Relaxed structures: Fd-3m Pd13Te3(100) on Fm-3m NaBr(100)

1 cell of Pd13Te3(100) on 5 of NaBr(100), with [01-1] along [01-3]; the film is strained by +3.3% and +3.3% in the plane and −5.8% along its normal. The learned potential PET-MAD placed the film on the substrate, for up to three pairs of terminations. DFT then relaxed up to 6 Å on each side of the interface, with the rest of the substrate held and the rest of the film rigid, and the same atoms of each slab alone.

The interface (35 Br, 35 Na, 52 Pd and 12 Te atoms), relaxed in r2SCAN+rVV10:
134
Lattice="4.165 8.3299 0 -8.3299 4.165 0 0 0 44.8" pbc="T T F"
Br -2.081 2.077 7.076
Br -6.246 6.242 7.076
Br -2.081 6.242 7.076
Br 2.084 6.242 7.076
Br -2.081 10.407 7.076
Na -4.162 4.162 7.206
Na 0.003 4.162 7.206
Na -4.162 8.327 7.206
Na 0.003 8.327 7.206
Na -4.162 12.492 7.206
Na -2.074 2.085 10.067
Br -4.165 4.162 10.104
Br 0 4.162 10.104
Na -6.239 6.25 10.067
Na -2.074 6.25 10.067
Na 2.091 6.25 10.067
Br -4.165 8.327 10.104
Br 0 8.327 10.104
Na -2.074 10.415 10.067
Br -4.165 12.492 10.104
Na 0 0 13.037
Br -2.083 2.083 13.037
Na -4.165 4.165 13.037
Na 0 4.165 13.037
Br -6.247 6.247 13.037
Br -2.083 6.247 13.037
Br 2.083 6.247 13.037
Na -4.165 8.33 13.037
Na 0 8.33 13.037
Br -2.083 10.412 13.037
Br 0 0 15.982
Na -2.083 2.083 15.982
Br -4.165 4.165 15.982
Br 0 4.165 15.982
Na -6.247 6.247 15.982
Na -2.083 6.247 15.982
Na 2.083 6.247 15.982
Br -4.165 8.33 15.982
Br 0 8.33 15.982
Na -2.083 10.412 15.982
Na 0 0 18.927
Br -2.083 2.083 18.927
Na -4.165 4.165 18.927
Na 0 4.165 18.927
Br -6.247 6.247 18.927
Br -2.083 6.247 18.927
Br 2.083 6.247 18.927
Na -4.165 8.33 18.927
Na 0 8.33 18.927
Br -2.083 10.412 18.927
Na -2.104 2.066 21.841
Br 0.034 4.154 21.826
Na -2.078 10.413 21.806
Br -0.002 0.011 21.918
Br -4.145 4.172 21.887
Na -6.221 6.21 21.909
Na -2.081 6.259 21.852
Na 2.101 6.272 21.913
Br -4.187 8.331 21.914
Br 0.001 8.309 21.896
Na 0.059 4.131 24.626
Br -2.116 2.056 24.746
Br -2.103 10.48 24.67
Br -1.992 6.238 24.787
Na -4.1 4.17 24.921
Na -4.043 8.302 24.89
Na -0.08 8.426 24.948
Br -6.16 6.189 24.974
Br 2.097 6.221 25.043
Na 4.123 8.303 24.975
Pd 1.856 7.942 27.186
Pd -3.274 2.351 27.261
Pd -1.613 7.096 27.339
Pd -2.3 10.047 27.258
Pd -4.556 6.345 27.413
Pd -5.313 9.274 27.438
Te -0.31 3.821 27.61
Pd -7.108 4.95 27.558
Te -5.077 3.733 28.479
Pd -2.472 4.787 28.505
Pd -1.127 1.637 28.747
Pd 0.682 5.986 28.711
Te -3.393 8.221 28.838
Pd -6.592 7.243 28.912
Pd -0.161 8.83 28.882
Pd -4.398 11.392 28.861
Pd -2.206 10.266 30.039
Pd -4.456 5.832 30.201
Pd -1.515 6.849 30.202
Te 1.861 8.007 30.22
Pd -3.375 2.844 30.264
Pd -7.335 5.001 30.345
Pd -5.375 9.17 30.31
Pd -0.432 3.94 30.413
Pd -1.347 1.626 31.626
Pd 0.831 6.124 31.615
Te -6.472 7.064 31.741
Pd -0.253 9.038 31.749
Te -2.389 4.94 31.802
Pd -4.362 11.242 31.773
Pd -5.507 3.736 31.859
Pd -3.276 8.227 31.857
Pd -4.391 5.982 33.07
Pd -3.21 2.902 33.231
Pd -0.227 3.899 33.23
Pd -7.56 5.081 33.232
Pd -1.224 6.884 33.232
Pd -5.572 9.062 33.229
Te -2.31 10.146 33.231
Pd 1.852 8.065 33.379
Pd -0.356 9.173 34.599
Pd -4.264 11.129 34.595
Te -1.284 1.784 34.748
Pd -5.42 3.924 34.714
Pd -3.368 8.031 34.706
Te 0.838 6.011 34.753
Pd -2.596 5.085 34.882
Pd -6.186 6.889 34.88
Pd -0.231 3.898 35.944
Pd -3.316 2.723 36.228
Pd -7.642 4.892 36.223
Pd -1.133 7.08 36.222
Pd -5.447 9.25 36.238
Pd -2.329 10.13 36.27
Pd 1.855 8.07 36.359
Te -4.41 5.952 36.567
Pd -5.438 3.892 37.577
Pd -2.169 4.88 37.598
Pd -6.61 7.099 37.594
Pd -3.354 8.002 37.561
Pd -1.107 2.137 37.723
Pd 0.661 5.662 37.715
Te -0.321 9.157 37.652
Te -4.304 11.169 37.66

The strained slab of Fd-3m Pd13Te3(100) alone (52 Pd and 12 Te atoms), relaxed in r2SCAN+rVV10:
64
Lattice="4.165 8.3299 0 -8.3299 4.165 0 0 0 24" pbc="T T F"
Te -0.268 3.772 6.803
Pd -3.533 2.906 6.942
Pd -7.377 4.817 6.948
Pd 1.786 7.854 6.94
Pd -2.236 10.19 6.878
Pd -4.426 5.889 7.011
Pd -1.161 7.226 6.97
Pd -5.315 9.273 6.965
Te -3.325 8.077 8.042
Pd -2.127 4.913 8.136
Pd -1.281 1.799 8.155
Pd -6.585 7.13 8.153
Te -5.454 3.852 8.327
Pd 0.704 5.727 8.281
Pd -0.089 9.138 8.467
Pd -4.399 11.271 8.46
Te 1.844 7.971 9.672
Pd -2.314 10.078 9.702
Pd -3.316 3.017 9.803
Pd -7.397 5.042 9.806
Pd -4.329 6.067 9.78
Pd -1.401 7.013 9.794
Pd -5.34 8.975 9.791
Pd -0.28 3.773 9.959
Pd -1.382 1.564 11.125
Pd 0.885 6.096 11.117
Te -2.297 4.965 11.294
Te -6.439 7.033 11.29
Pd -0.182 9.101 11.303
Pd -4.396 11.205 11.302
Pd -5.497 3.725 11.395
Pd -3.266 8.216 11.394
Pd -4.381 5.971 12.607
Pd -3.2 2.892 12.767
Pd -0.217 3.888 12.766
Pd -7.55 5.07 12.768
Pd -1.213 6.873 12.769
Pd -5.562 9.051 12.765
Te -2.299 10.135 12.768
Pd 1.862 8.055 12.915
Pd -0.345 9.162 14.135
Pd -4.254 11.118 14.131
Pd -3.357 8.02 14.243
Te -1.273 1.774 14.284
Pd -5.41 3.913 14.251
Te 0.848 6 14.29
Pd -2.585 5.074 14.419
Pd -6.176 6.878 14.416
Pd -0.221 3.888 15.48
Pd -3.306 2.712 15.765
Pd -7.631 4.881 15.759
Pd -1.122 7.069 15.759
Pd -5.436 9.239 15.774
Pd -2.319 10.12 15.806
Pd 1.866 8.059 15.895
Te -4.399 5.941 16.104
Pd -5.427 3.881 17.113
Pd -2.159 4.869 17.134
Pd -6.599 7.089 17.13
Pd -3.344 7.991 17.097
Te -0.31 9.146 17.188
Te -4.294 11.159 17.196
Pd -1.097 2.126 17.26
Pd 0.671 5.651 17.251

The interface (35 Br, 35 Na, 52 Pd and 12 Te atoms), relaxed in r2SCAN+rVV10:
134
Lattice="4.165 8.3299 0 -8.3299 4.165 0 0 0 44.8" pbc="T T F"
Br -2.081 2.077 6.598
Br -6.246 6.242 6.598
Br -2.081 6.242 6.598
Br 2.084 6.242 6.598
Br -2.081 10.407 6.598
Na -4.162 4.162 6.727
Na 0.003 4.162 6.727
Na -4.162 8.327 6.727
Na 0.003 8.327 6.727
Na -4.162 12.492 6.727
Na -2.074 2.085 9.589
Br -4.165 4.162 9.626
Br 0 4.162 9.626
Na -6.239 6.25 9.589
Na -2.074 6.25 9.589
Na 2.091 6.25 9.589
Br -4.165 8.327 9.626
Br 0 8.327 9.626
Na -2.074 10.415 9.589
Br -4.165 12.492 9.626
Na 0 0 12.559
Br -2.083 2.083 12.559
Na -4.165 4.165 12.559
Na 0 4.165 12.559
Br -6.247 6.247 12.559
Br -2.083 6.247 12.559
Br 2.083 6.247 12.559
Na -4.165 8.33 12.559
Na 0 8.33 12.559
Br -2.083 10.412 12.559
Br 0 0 15.504
Na -2.083 2.083 15.504
Br -4.165 4.165 15.504
Br 0 4.165 15.504
Na -6.247 6.247 15.504
Na -2.083 6.247 15.504
Na 2.083 6.247 15.504
Br -4.165 8.33 15.504
Br 0 8.33 15.504
Na -2.083 10.412 15.504
Na 0 0 18.449
Br -2.083 2.083 18.449
Na -4.165 4.165 18.449
Na 0 4.165 18.449
Br -6.247 6.247 18.449
Br -2.083 6.247 18.449
Br 2.083 6.247 18.449
Na -4.165 8.33 18.449
Na 0 8.33 18.449
Br -2.083 10.412 18.449
Na -6.23 6.268 21.295
Br 4.147 8.33 21.287
Na -2.037 10.426 21.349
Na -2.131 2.123 21.427
Br -4.174 4.196 21.435
Na -2.068 6.245 21.377
Br -4.146 8.369 21.366
Br -0.006 4.149 21.463
Na 2.023 6.234 21.455
Br -0.003 8.333 21.473
Na 4.036 8.282 24.013
Br -6.179 6.252 24.163
Na -4.195 8.342 24.224
Br -2.008 6.228 24.346
Br -2.088 10.447 24.319
Br -2.153 2.126 24.376
Br 2.073 6.222 24.488
Na 0.029 4.107 24.666
Na 0.032 8.346 24.719
Na -4.142 4.156 24.756
Pd -2.596 7.234 26.626
Pd -3.27 10.159 26.616
Pd -5.431 6.337 26.689
Te 0.155 0.733 26.898
Pd -6.026 3.868 27.824
Pd -2.171 1.838 27.887
Pd 2.842 7.183 27.949
Pd 0.645 3.063 27.998
Pd -3.384 4.932 27.991
Te -4.458 8.337 28.042
Pd -1.066 9.274 27.964
Pd -0.352 6.157 28.053
Te -1.36 4.019 29.283
Pd 1.869 5.061 29.317
Te 0.839 8.193 29.277
Pd -5.449 6.14 29.438
Pd -2.505 7.276 29.366
Pd -3.292 10.317 29.426
Pd 0.096 0.747 29.566
Pd -4.295 2.929 29.576
Pd -2.16 1.883 30.77
Pd 0.743 3.124 30.933
Te -6.274 3.96 30.923
Pd -3.186 5.107 30.933
Pd -0.231 6.088 30.89
Pd 2.765 7.139 30.929
Pd -1.168 9.095 30.929
Pd -4.437 8.247 31.075
Pd -5.482 5.956 32.28
Pd -3.253 10.445 32.282
Pd -0.204 0.913 32.409
Pd -4.369 2.995 32.41
Te 1.879 5.076 32.41
Te -2.285 7.158 32.409
Pd -1.319 3.872 32.538
Pd 0.912 8.363 32.537
Pd -0.326 6.178 33.737
Pd 1.013 3.035 33.895
Pd -3.398 5.225 33.895
Pd 2.983 6.998 33.897
Pd -4.391 8.225 33.897
Pd -1.414 9.221 33.894
Te -2.095 1.852 33.956
Pd -6.322 3.973 34.014
Pd -4.047 2.839 35.241
Pd -0.079 0.85 35.296
Pd -1.241 4.035 35.37
Pd 0.825 8.197 35.366
Pd 1.473 5.279 35.478
Te -5.424 6.113 35.525
Te -3.338 10.312 35.533
Pd -2.374 7.211 35.566
Pd -4.695 8.364 36.716
Pd 0.889 2.897 36.833
Pd -6.128 3.886 36.828
Pd 3.014 7.181 36.835
Pd -1.917 1.761 36.945
Pd -3.462 5.04 36.866
Pd -1.295 9.389 36.863
Te -0.469 6.234 36.956
Pd 0.816 8.132 38.145
Te -3.905 2.77 38.238
Pd -1.199 4.066 38.155
Pd 1.535 5.246 38.223

The strained slab of Fd-3m Pd13Te3(100) alone (52 Pd and 12 Te atoms), relaxed in r2SCAN+rVV10:
64
Lattice="4.165 8.3299 0 -8.3299 4.165 0 0 0 25.6" pbc="T T F"
Te 0.263 0.668 6.976
Pd -2.627 7.312 7.005
Pd -5.344 6.137 7.054
Pd -3.335 10.187 7.06
Pd -1.936 1.773 8.329
Pd -6.091 3.833 8.272
Te -4.596 8.288 8.258
Pd 0.754 2.898 8.361
Pd -3.301 4.959 8.413
Pd 2.93 7.273 8.363
Pd -1.161 9.271 8.415
Pd -0.51 6.261 8.498
Te -1.247 3.99 9.63
Pd 1.836 5.09 9.623
Te 0.856 8.223 9.627
Pd -2.653 7.326 9.767
Pd -4.244 2.917 9.924
Pd -5.384 6.121 9.861
Pd -3.341 10.237 9.864
Pd 0.144 0.726 9.98
Pd -2.144 1.869 11.163
Pd 0.768 3.123 11.303
Te -6.233 3.91 11.275
Pd -3.135 5.069 11.317
Pd -0.199 6.112 11.291
Pd 2.755 7.124 11.304
Pd -1.148 9.074 11.317
Pd -4.489 8.244 11.477
Pd -5.481 5.942 12.671
Pd -3.252 10.431 12.673
Pd -0.202 0.898 12.8
Pd -4.367 2.98 12.801
Te 1.881 5.062 12.8
Te -2.284 7.144 12.8
Pd -1.317 3.858 12.929
Pd 0.913 8.348 12.928
Pd -0.325 6.163 14.128
Te -2.093 1.838 14.347
Pd 1.015 3.021 14.286
Pd -3.396 5.21 14.286
Pd 2.985 6.983 14.288
Pd -4.39 8.21 14.288
Pd -1.412 9.206 14.285
Pd -6.32 3.958 14.405
Pd -4.046 2.824 15.632
Pd -0.077 0.835 15.687
Pd -1.239 4.02 15.761
Pd 0.827 8.182 15.757
Pd 1.475 5.265 15.869
Te -5.422 6.099 15.916
Te -3.337 10.298 15.924
Pd -2.373 7.196 15.956
Pd -4.693 8.35 17.107
Pd 0.891 2.882 17.224
Pd -6.126 3.871 17.22
Pd 3.016 7.166 17.226
Pd -1.915 1.746 17.336
Pd -3.46 5.025 17.257
Te -0.467 6.219 17.347
Pd -1.293 9.375 17.254
Pd -1.197 4.052 18.546
Pd 0.817 8.118 18.535
Te -3.904 2.755 18.629
Pd 1.536 5.231 18.614

The interface (35 Br, 35 Na, 52 Pd and 12 Te atoms), relaxed in r2SCAN+rVV10:
134
Lattice="4.165 8.3299 0 -8.3299 4.165 0 0 0 44.8" pbc="T T F"
Br -2.081 2.077 6.583
Br -6.246 6.242 6.583
Br -2.081 6.242 6.583
Br 2.084 6.242 6.583
Br -2.081 10.407 6.583
Na -4.162 4.162 6.713
Na 0.003 4.162 6.713
Na -4.162 8.327 6.713
Na 0.003 8.327 6.713
Na -4.162 12.492 6.713
Na -2.074 2.085 9.574
Br -4.165 4.162 9.611
Br 0 4.162 9.611
Na -6.239 6.25 9.574
Na -2.074 6.25 9.574
Na 2.091 6.25 9.574
Br -4.165 8.327 9.611
Br 0 8.327 9.611
Na -2.074 10.415 9.574
Br -4.165 12.492 9.611
Na 0 0 12.544
Br -2.083 2.083 12.544
Na -4.165 4.165 12.544
Na 0 4.165 12.544
Br -6.247 6.247 12.544
Br -2.083 6.247 12.544
Br 2.083 6.247 12.544
Na -4.165 8.33 12.544
Na 0 8.33 12.544
Br -2.083 10.412 12.544
Br 0 0 15.489
Na -2.083 2.083 15.489
Br -4.165 4.165 15.489
Br 0 4.165 15.489
Na -6.247 6.247 15.489
Na -2.083 6.247 15.489
Na 2.083 6.247 15.489
Br -4.165 8.33 15.489
Br 0 8.33 15.489
Na -2.083 10.412 15.489
Na 0 0 18.434
Br -2.083 2.083 18.434
Na -4.165 4.165 18.434
Na 0 4.165 18.434
Br -6.247 6.247 18.434
Br -2.083 6.247 18.434
Br 2.083 6.247 18.434
Na -4.165 8.33 18.434
Na 0 8.33 18.434
Br -2.083 10.412 18.434
Br -4.185 4.165 21.274
Na 2.102 6.219 21.292
Na -2.059 2.091 21.364
Br -8.318 4.164 21.377
Br -0.009 4.177 21.419
Na -6.26 6.294 21.421
Na -2.055 6.266 21.375
Br -4.148 8.299 21.436
Br 0.009 8.35 21.396
Na -2.131 10.377 21.369
Na -4.239 4.149 24.001
Br 2.12 6.158 24.167
Na -0.121 0.121 24.294
Br -2.141 2.108 24.287
Na 0.066 8.347 24.336
Br -6.247 6.209 24.406
Br -1.95 6.287 24.38
Br -2.174 10.394 24.418
Na 0.024 4.049 24.562
Na -4.178 8.237 24.894
Pd 2.258 6.578 26.654
Pd -3.126 11.31 26.661
Pd -0.886 5.971 26.878
Te -3.788 4.319 26.954
Te 0.344 8.082 27.775
Pd -1.584 3.417 27.878
Pd -6.128 5.332 27.907
Pd -0.806 0.474 27.967
Pd 1.095 4.389 28.034
Pd -0.853 10.635 28.04
Pd -3.246 6.593 28.074
Pd -4.177 9.318 28.158
Pd 1.948 6.709 29.317
Pd -1.751 8.445 29.311
Te -3.129 11.637 29.256
Te -5.34 7.412 29.395
Pd 1.284 9.736 29.529
Pd 0.153 2.372 29.635
Pd -3.785 4.297 29.643
Pd -0.945 5.567 29.553
Pd -6.067 5.322 30.82
Pd -4.02 9.639 30.924
Te -1.808 3.404 30.989
Pd 1.331 4.548 30.991
Pd -3.079 6.693 30.973
Pd 3.336 8.45 30.985
Pd -1.08 10.637 30.965
Pd 0.132 7.615 31.144
Pd -2.904 1.49 32.343
Pd -0.968 5.331 32.342
Pd 0.146 2.369 32.472
Pd -4.02 4.452 32.47
Te 2.229 6.533 32.47
Te -1.936 8.616 32.471
Pd -7.069 3.572 32.598
Pd -5.135 7.412 32.6
Pd -4.034 9.671 33.711
Te -6.174 5.522 33.942
Pd 1.17 4.667 34.043
Pd -2.757 6.61 33.978
Pd 0.112 7.615 33.95
Pd -0.857 10.529 33.981
Pd -1.914 3.486 34.108
Pd 3.084 8.386 34.127
Pd -4.173 4.612 35.321
Pd -5.038 7.468 35.336
Pd 0.196 2.189 35.391
Te 1.211 9.735 35.442
Pd -2.835 11.788 35.415
Te -0.807 5.61 35.623
Pd -2.486 8.86 35.669
Pd -5.205 10.149 36.017
Pd 0.926 7.312 36.639
Pd -4.841 2.589 36.926
Pd -1.987 3.655 36.918
Pd 1.118 4.345 36.92
Pd -2.904 6.415 36.872
Pd -6.019 5.706 37.175
Pd 3.629 8.342 37.209
Te -3.139 10.357 37.729
Pd -4.632 8.174 37.866
Pd -1.166 8.38 37.918
Pd 1.432 9.623 38.07
Te -0.01 2.335 38.253

The strained slab of Fd-3m Pd13Te3(100) alone (52 Pd and 12 Te atoms), relaxed in r2SCAN+rVV10:
64
Lattice="4.165 8.3299 0 -8.3299 4.165 0 0 0 25.6" pbc="T T F"
Te -4.162 4.421 7.029
Pd -2.675 11.647 7.248
Pd -0.461 6.048 7.397
Pd 3.041 6.247 7.38
Te 1.078 8.151 7.495
Pd -0.412 10.376 7.973
Pd -1.884 3.607 8.141
Pd -6.148 5.747 8.321
Pd -0.656 0.471 8.354
Pd 1.286 4.326 8.43
Pd -3.004 6.383 8.389
Pd -3.192 9.351 8.654
Pd -0.964 8.059 9.221
Pd 1.755 6.787 9.644
Te -4.957 7.659 9.644
Te -2.936 11.826 9.83
Pd -4.02 4.236 9.866
Pd -0.855 5.377 9.946
Pd 1.365 9.704 9.852
Pd -0.01 2.503 9.963
Pd -1.082 10.411 11.105
Pd -6.093 5.558 11.158
Te -2.021 3.452 11.329
Pd 1.407 4.524 11.308
Pd -3 6.716 11.252
Pd 3.316 8.437 11.33
Pd -4.057 9.704 11.277
Pd 0.127 7.581 11.557
Pd -2.905 1.479 12.679
Pd -0.97 5.319 12.678
Pd 0.144 2.358 12.808
Pd -4.021 4.441 12.806
Te 2.228 6.522 12.807
Te -1.938 8.604 12.807
Pd -7.07 3.561 12.934
Pd -5.136 7.4 12.936
Pd -4.035 9.66 14.047
Te -6.175 5.511 14.279
Pd -2.758 6.598 14.314
Pd 0.111 7.604 14.286
Pd -0.858 10.518 14.317
Pd -1.915 3.474 14.444
Pd 1.169 4.656 14.379
Pd 3.083 8.374 14.463
Pd 0.194 2.177 15.727
Pd -4.174 4.6 15.657
Pd -5.039 7.457 15.672
Te 1.21 9.724 15.779
Pd -2.836 11.777 15.751
Te -0.808 5.598 15.959
Pd -2.487 8.849 16.006
Pd -5.206 10.137 16.353
Pd 0.924 7.301 16.975
Pd -2.905 6.404 17.208
Pd -4.842 2.578 17.262
Pd -1.988 3.644 17.254
Pd 1.116 4.334 17.256
Pd -6.02 5.695 17.511
Pd 3.628 8.331 17.545
Te -3.14 10.346 18.065
Pd -4.633 8.163 18.203
Pd -1.167 8.368 18.254
Pd 1.431 9.612 18.406
Te -0.011 2.324 18.59
